Relaxed structures from a DFT study of Cl on Zr's site in free-standing monolayer ZrNCl (β)

They can include metastable forms and reference structures, such as a clean host or a free molecule. Learned potentials proposed many of the starting structures, and made any amorphous part.

A slab (Cl55N54Zr53, net moment 1 μB), relaxed in rev-vdW-DF2:
162
Lattice="16.242 9.3773 0 -16.242 9.3773 0 0 0 22" pbc="T T F"
Cl 0.06 2.201 7.339
Cl -5.415 5.156 7.531
Cl -1.825 5.237 7.482
Cl 5.436 5.222 7.536
Cl 1.825 5.265 7.49
Cl -10.788 8.302 7.518
Cl -7.195 8.327 7.522
Cl -3.613 8.362 7.515
Cl -0.005 8.393 7.509
Cl 3.621 8.365 7.528
Cl 12.546 11.43 7.502
Cl -12.611 11.451 7.545
Cl -8.999 11.473 7.536
Cl -5.402 11.501 7.549
Cl 5.422 11.46 7.548
Cl 7.245 14.545 7.531
Cl -1.9 17.648 7.49
Cl 1.838 17.659 7.512
Cl 9.076 5.263 7.58
Cl 7.27 8.343 7.568
Cl 9.052 11.415 7.589
Cl -1.816 11.522 7.552
Cl 1.789 11.505 7.553
Cl -0.043 14.617 7.576
Cl 3.588 14.576 7.557
Cl -3.615 14.658 7.619
Cl 10.979 8.419 7.716
Zr -1.615 1.083 8.994
Zr -3.596 4.159 9.298
Zr 0.015 4.216 9.268
Zr 3.598 4.165 9.331
Zr -9.004 7.281 9.326
Zr -5.407 7.292 9.321
Zr -1.805 7.322 9.301
Zr 1.808 7.32 9.316
Zr 5.402 7.292 9.347
Zr -10.825 10.395 9.341
Zr -7.217 10.421 9.341
Zr -3.613 10.438 9.342
Zr 3.601 10.439 9.348
Zr -0.002 10.451 9.343
Zr 3.625 16.647 9.345
Zr 0.016 16.773 9.313
Zr 7.204 4.158 9.356
Zr 9.016 7.29 9.408
Zr -14.4 10.415 9.394
Zr 7.209 10.416 9.369
Zr 5.421 13.537 9.35
Zr 9.026 13.526 9.355
Zr -5.414 13.557 9.384
Zr -1.81 13.572 9.379
Zr 1.792 13.584 9.388
Zr 12.648 7.326 9.507
Zr 10.822 10.423 9.479
N -0.017 0.056 9.612
N -1.768 3.105 9.699
N 1.768 3.169 9.74
N -0.002 6.299 9.741
N -10.784 6.226 9.782
N -7.194 6.225 9.78
N -3.602 6.242 9.75
N 3.599 6.257 9.777
N 7.212 6.25 9.811
N -12.584 9.308 9.769
N -9.006 9.365 9.783
N -5.407 9.38 9.785
N -1.808 9.406 9.78
N 1.795 9.403 9.787
N 5.405 9.378 9.802
N -10.834 12.496 9.788
N -7.217 12.511 9.807
N -3.612 12.526 9.825
N -0.013 12.535 9.827
N 3.602 12.517 9.811
N 7.232 12.491 9.812
N 10.837 12.456 9.838
N 1.759 15.663 9.849
N 10.863 6.281 9.884
N 9.03 9.383 9.858
N -1.83 15.679 9.884
N 12.908 9.571 10.025
N 13.639 10.245 10.977
N -0.068 4.21 11.427
N -14.253 10.501 11.45
N -3.586 4.168 11.45
N 3.59 4.166 11.493
N 7.198 4.154 11.521
N -8.983 7.282 11.494
N -5.397 7.292 11.488
N -1.814 7.315 11.47
N 1.793 7.306 11.487
N 5.388 7.285 11.512
N -10.809 10.409 11.509
N -7.212 10.415 11.51
N -3.614 10.428 11.514
N -0.005 10.438 11.515
N 3.596 10.421 11.519
N 7.191 10.414 11.539
N -1.815 13.549 11.549
N 5.431 13.527 11.52
N 9.047 13.527 11.524
N 3.675 16.617 11.498
N 0.056 16.673 11.525
N 8.987 7.271 11.553
N 10.824 10.35 11.646
N -5.432 13.541 11.552
N 1.815 13.554 11.555
N 12.594 7.344 11.682
Zr -1.799 3.122 11.831
Zr 1.767 3.076 11.93
Zr -3.591 6.255 11.925
Zr -0.014 6.259 11.923
Zr -5.398 3.123 12
Zr 5.374 3.102 11.958
Zr -10.785 6.243 11.965
Zr -7.197 6.247 11.955
Zr 3.577 6.233 11.952
Zr 7.17 6.227 11.983
Zr -12.649 9.378 11.984
Zr -9.023 9.366 11.962
Zr -5.413 9.371 11.959
Zr -1.805 9.386 11.955
Zr 1.793 9.378 11.963
Zr 5.38 9.366 11.977
Zr 8.955 9.361 12.028
Zr -7.248 12.483 11.98
Zr -3.623 12.491 11.998
Zr 0.013 12.512 11.996
Zr 3.616 12.504 11.983
Zr 7.22 12.501 11.987
Zr -5.469 15.593 12.046
Zr -1.817 15.588 12.01
Zr 1.906 15.656 12.044
Zr 12.463 9.262 12.531
Cl -0.649 17.861 12.582
Cl -0.191 2.068 13.53
Cl -1.816 5.208 13.698
Cl 1.749 5.207 13.734
Cl 3.621 2.104 13.79
Cl -3.59 2.267 13.786
Cl -8.985 5.2 13.775
Cl -5.38 5.214 13.752
Cl 5.38 5.202 13.771
Cl -14.128 8.19 13.847
Cl -10.731 8.307 13.767
Cl -7.184 8.32 13.762
Cl -3.6 8.328 13.753
Cl -0.02 8.335 13.753
Cl 3.576 8.327 13.77
Cl 7.135 8.321 13.796
Cl -9.02 11.447 13.775
Cl -5.417 11.444 13.784
Cl 5.406 11.448 13.788
Cl -1.81 11.461 13.785
Cl 1.795 11.454 13.788
Cl 9.006 11.471 13.811
Cl -7.264 14.548 13.807
Cl 3.672 14.532 13.795
Cl -3.627 14.573 13.821
Cl -0.02 14.631 13.809
Cl 10.487 8.251 13.946
Cl 13.54 8.698 14.661

A slab (Cl55N54Zr53, charge -1), relaxed in rev-vdW-DF2:
162
Lattice="16.242 9.3773 0 -16.242 9.3773 0 0 0 22" pbc="T T F"
Cl 1.79 5.242 7.846
Cl 9 5.204 7.849
Cl -10.803 8.319 7.844
Cl -0.007 8.359 7.849
Cl 3.613 8.353 7.848
Cl -5.427 11.449 7.848
Cl -3.644 14.584 7.846
Cl 3.636 14.573 7.844
Cl -0.011 2.027 7.92
Cl -3.615 2.087 7.851
Cl 3.607 2.101 7.881
Cl -8.984 5.187 7.852
Cl -5.393 5.19 7.871
Cl -1.813 5.195 7.871
Cl 5.405 5.217 7.853
Cl -7.202 8.318 7.852
Cl -3.609 8.33 7.855
Cl 7.224 8.338 7.855
Cl 10.836 8.35 7.871
Cl 14.482 8.374 7.92
Cl -9.029 11.454 7.852
Cl -1.816 11.465 7.853
Cl 1.808 11.47 7.852
Cl 5.436 11.456 7.852
Cl 9.051 11.453 7.871
Cl -0.016 14.581 7.882
Cl -14.547 8.399 7.987
Zr -1.878 1.084 9.609
Zr -7.202 4.158 9.686
Zr -3.609 4.181 9.708
Zr -0.007 4.197 9.684
Zr 3.607 4.197 9.68
Zr 7.199 4.158 9.673
Zr -12.603 7.276 9.68
Zr -9.006 7.28 9.668
Zr -5.41 7.292 9.677
Zr -1.804 7.316 9.674
Zr 1.804 7.321 9.663
Zr 5.409 7.301 9.669
Zr 9.004 7.281 9.674
Zr 12.603 7.285 9.684
Zr -10.812 10.408 9.682
Zr -7.223 10.41 9.668
Zr -3.618 10.42 9.669
Zr -0.002 10.441 9.673
Zr 3.615 10.428 9.668
Zr 7.222 10.417 9.677
Zr 10.816 10.413 9.708
Zr -5.438 13.532 9.663
Zr -1.831 13.533 9.681
Zr 1.822 13.537 9.682
Zr 5.435 13.537 9.668
Zr 1.904 1.099 9.764
Zr -0.001 16.558 9.765
N 5.401 3.124 10.126
N 1.788 3.215 10.112
N -10.783 6.226 10.109
N -7.199 6.235 10.125
N 7.202 6.244 10.119
N 10.794 6.232 10.112
N -3.604 6.26 10.132
N 0 6.291 10.112
N 3.603 6.279 10.117
N -12.577 9.345 10.104
N -9.009 9.36 10.118
N -5.416 9.372 10.119
N -1.806 9.395 10.119
N 1.804 9.403 10.114
N 5.418 9.382 10.119
N 9.019 9.368 10.132
N -7.241 12.491 10.114
N -3.636 12.495 10.117
N -0.005 12.515 10.126
N 3.631 12.5 10.118
N 7.243 12.495 10.125
N -1.89 15.599 10.113
N 1.86 15.598 10.105
N -5.392 3.113 10.151
N -1.826 3.107 10.16
N 12.637 9.405 10.16
N -0.04 0.025 10.332
N 2.061 1.2 11.798
N -0.024 4.235 11.833
N 7.207 4.163 11.843
N -12.581 7.264 11.82
N -8.999 7.284 11.84
N -5.413 7.297 11.849
N -1.808 7.32 11.842
N 1.807 7.326 11.833
N 5.413 7.303 11.841
N 8.998 7.284 11.842
N 12.562 7.28 11.833
N -7.216 10.414 11.84
N -3.618 10.415 11.841
N -0.002 10.431 11.843
N 3.615 10.42 11.84
N 7.216 10.417 11.849
N -5.441 13.527 11.833
N 5.435 13.529 11.84
N -0.01 16.373 11.799
N -1.831 1.055 11.881
N -7.201 4.158 11.856
N -3.602 4.191 11.877
N 3.625 4.207 11.852
N -10.792 10.417 11.853
N 10.81 10.401 11.877
N -1.831 13.512 11.852
N 1.824 13.516 11.853
Cl -0.376 0.225 12.018
Zr -5.404 3.12 12.324
Zr 1.823 3.147 12.331
Zr 5.399 3.116 12.3
Zr -10.816 6.244 12.291
Zr -7.212 6.246 12.302
Zr 7.2 6.241 12.296
Zr -3.607 6.277 12.308
Zr 0.006 6.295 12.293
Zr 3.606 6.272 12.299
Zr -12.623 9.37 12.327
Zr -9.018 9.366 12.301
Zr -5.418 9.379 12.297
Zr -1.805 9.398 12.296
Zr 1.805 9.399 12.292
Zr 5.41 9.381 12.297
Zr 9.002 9.363 12.309
Zr -7.237 12.492 12.292
Zr -3.628 12.496 12.299
Zr 0.001 12.521 12.3
Zr 3.621 12.504 12.301
Zr 7.226 12.5 12.302
Zr -5.449 15.602 12.293
Zr -1.813 15.603 12.331
Zr 1.815 15.625 12.327
Zr -1.766 3.208 12.353
Zr 12.58 9.302 12.354
Cl -3.611 2.085 14.112
Cl -0.003 2.34 14.148
Cl -9.002 5.197 14.112
Cl -5.412 5.216 14.124
Cl 5.421 5.23 14.114
Cl 9.002 5.198 14.109
Cl -1.818 5.283 14.125
Cl 1.816 5.291 14.112
Cl 14.214 8.211 14.147
Cl -14.315 8.265 14.059
Cl -10.767 8.315 14.116
Cl -7.204 8.331 14.114
Cl -3.614 8.349 14.115
Cl 7.205 8.333 14.115
Cl 10.757 8.311 14.125
Cl -0.001 8.36 14.109
Cl 3.612 8.353 14.11
Cl -1.819 11.445 14.114
Cl 1.813 11.445 14.114
Cl -9.005 11.462 14.114
Cl -5.427 11.45 14.11
Cl 5.425 11.451 14.114
Cl 9.019 11.457 14.124
Cl -3.674 14.537 14.112
Cl 3.657 14.545 14.116
Cl 3.671 2.132 14.156
Cl -0.011 14.511 14.156

A slab (Cl55N54Zr53, charge -2, net moment 1 μB), relaxed in rev-vdW-DF2:
162
Lattice="16.242 9.3773 0 -16.242 9.3773 0 0 0 22" pbc="T T F"
Cl -3.615 2.088 7.533
Cl -8.991 5.191 7.501
Cl -5.388 5.193 7.518
Cl 1.787 5.224 7.545
Cl 5.387 5.211 7.527
Cl 8.994 5.205 7.5
Cl -10.796 8.325 7.506
Cl -7.19 8.32 7.5
Cl -3.589 8.327 7.517
Cl -0.002 8.333 7.531
Cl 3.599 8.341 7.521
Cl 7.209 8.336 7.51
Cl 10.831 8.35 7.529
Cl 14.429 8.364 7.544
Cl -9.036 11.458 7.511
Cl -5.413 11.452 7.501
Cl -1.803 11.464 7.519
Cl 1.799 11.475 7.52
Cl 5.417 11.46 7.509
Cl 9.037 11.453 7.519
Cl -3.635 14.586 7.507
Cl 3.624 14.579 7.512
Cl -0.016 2.105 7.567
Cl 3.592 2.099 7.574
Cl -1.796 5.195 7.552
Cl -14.435 8.359 7.575
Cl -0.01 14.6 7.553
Zr 7.192 4.158 9.338
Zr -12.614 7.291 9.349
Zr -9.005 7.281 9.327
Zr -5.399 7.291 9.334
Zr 5.396 7.295 9.342
Zr 9.001 7.283 9.333
Zr -7.216 10.41 9.324
Zr -3.601 10.425 9.336
Zr 0 10.448 9.348
Zr 3.603 10.439 9.339
Zr 7.217 10.416 9.334
Zr 14.458 10.395 9.344
Zr -5.431 13.535 9.322
Zr 5.42 13.544 9.333
Zr 9.032 13.534 9.337
Zr -3.609 4.164 9.351
Zr 0.012 4.167 9.406
Zr 3.579 4.168 9.388
Zr -1.792 7.296 9.36
Zr 1.8 7.308 9.357
Zr 12.609 7.293 9.354
Zr -10.824 10.404 9.355
Zr 10.837 10.408 9.368
Zr -1.816 13.571 9.355
Zr 1.806 13.579 9.362
Zr 0.001 16.668 9.445
Zr 1.849 1.071 9.481
N 0.018 0.031 9.744
N -1.815 3.104 9.836
N 5.397 3.125 9.803
N 1.779 3.192 9.84
N -10.785 6.231 9.772
N -7.192 6.236 9.775
N 7.194 6.245 9.778
N 10.785 6.229 9.769
N -3.598 6.252 9.792
N 0.006 6.259 9.825
N 3.596 6.262 9.804
N -12.577 9.342 9.802
N -8.998 9.358 9.77
N -5.4 9.374 9.773
N -1.798 9.383 9.79
N 1.8 9.404 9.785
N 5.406 9.384 9.779
N 9.016 9.37 9.784
N 12.641 9.391 9.84
N -7.239 12.492 9.766
N -3.618 12.505 9.778
N -0.005 12.526 9.797
N 3.61 12.517 9.786
N 7.23 12.497 9.778
N 10.835 12.492 9.8
N -1.873 15.636 9.788
N 1.843 15.639 9.797
N -3.642 4.192 11.521
N 7.22 4.167 11.505
N -12.576 7.261 11.505
N -8.992 7.28 11.496
N -5.408 7.299 11.506
N -1.807 7.308 11.529
N 1.804 7.338 11.512
N 5.411 7.309 11.51
N 8.993 7.285 11.501
N 12.549 7.261 11.502
N 14.388 10.326 11.547
N -10.767 10.411 11.513
N -7.201 10.413 11.492
N -3.606 10.423 11.505
N -0.004 10.442 11.516
N 3.609 10.437 11.507
N 7.21 10.42 11.505
N 10.799 10.405 11.537
N -14.203 10.543 11.539
N -5.435 13.522 11.489
N -1.82 13.548 11.524
N 5.427 13.531 11.503
N 9.026 13.536 11.509
N 1.808 13.555 11.531
N -0.022 16.528 11.503
N -0.025 4.19 11.608
N 3.613 4.187 11.571
Zr -7.228 12.491 11.946
Zr -1.838 3.177 11.954
Zr -10.815 6.246 11.956
Zr -7.21 6.246 11.953
Zr 7.2 6.245 11.957
Zr -3.611 6.27 11.972
Zr 0.009 6.273 12.001
Zr 3.605 6.269 11.981
Zr 12.572 9.286 12.037
Zr -12.607 9.361 12.016
Zr -9.003 9.364 11.953
Zr -5.407 9.382 11.951
Zr -1.8 9.396 11.964
Zr 1.803 9.407 11.961
Zr 5.404 9.388 11.956
Zr 8.999 9.365 11.96
Zr -10.825 12.488 11.974
Zr -3.614 12.512 11.957
Zr -0.002 12.54 11.968
Zr 3.604 12.526 11.965
Zr 7.216 12.501 11.956
Zr 10.816 12.491 11.973
Zr -5.452 15.597 11.952
Zr -1.801 15.66 12.001
Zr 1.789 15.686 12.004
Zr 1.83 3.109 12.127
Cl -0.608 1.133 12.777
Cl -8.997 5.195 13.777
Cl -5.423 5.214 13.787
Cl -1.843 5.233 13.804
Cl 5.446 5.242 13.792
Cl 1.869 5.437 13.814
Cl -14.252 8.255 13.79
Cl -10.728 8.302 13.788
Cl -7.19 8.329 13.775
Cl -3.616 8.348 13.785
Cl 7.202 8.342 13.78
Cl 10.721 8.312 13.796
Cl -0.011 8.376 13.793
Cl 3.626 8.385 13.782
Cl -5.417 11.447 13.771
Cl -12.377 11.458 13.834
Cl -8.955 11.459 13.777
Cl -1.817 11.457 13.785
Cl 1.808 11.463 13.789
Cl 5.424 11.459 13.78
Cl 9.006 11.461 13.787
Cl 12.61 11.464 13.789
Cl -3.692 14.515 13.78
Cl 3.662 14.545 13.79
Cl -7.237 14.575 13.775
Cl -0.013 14.551 13.82
Cl -2.138 17.499 13.886
Cl 0.812 2.55 14.5
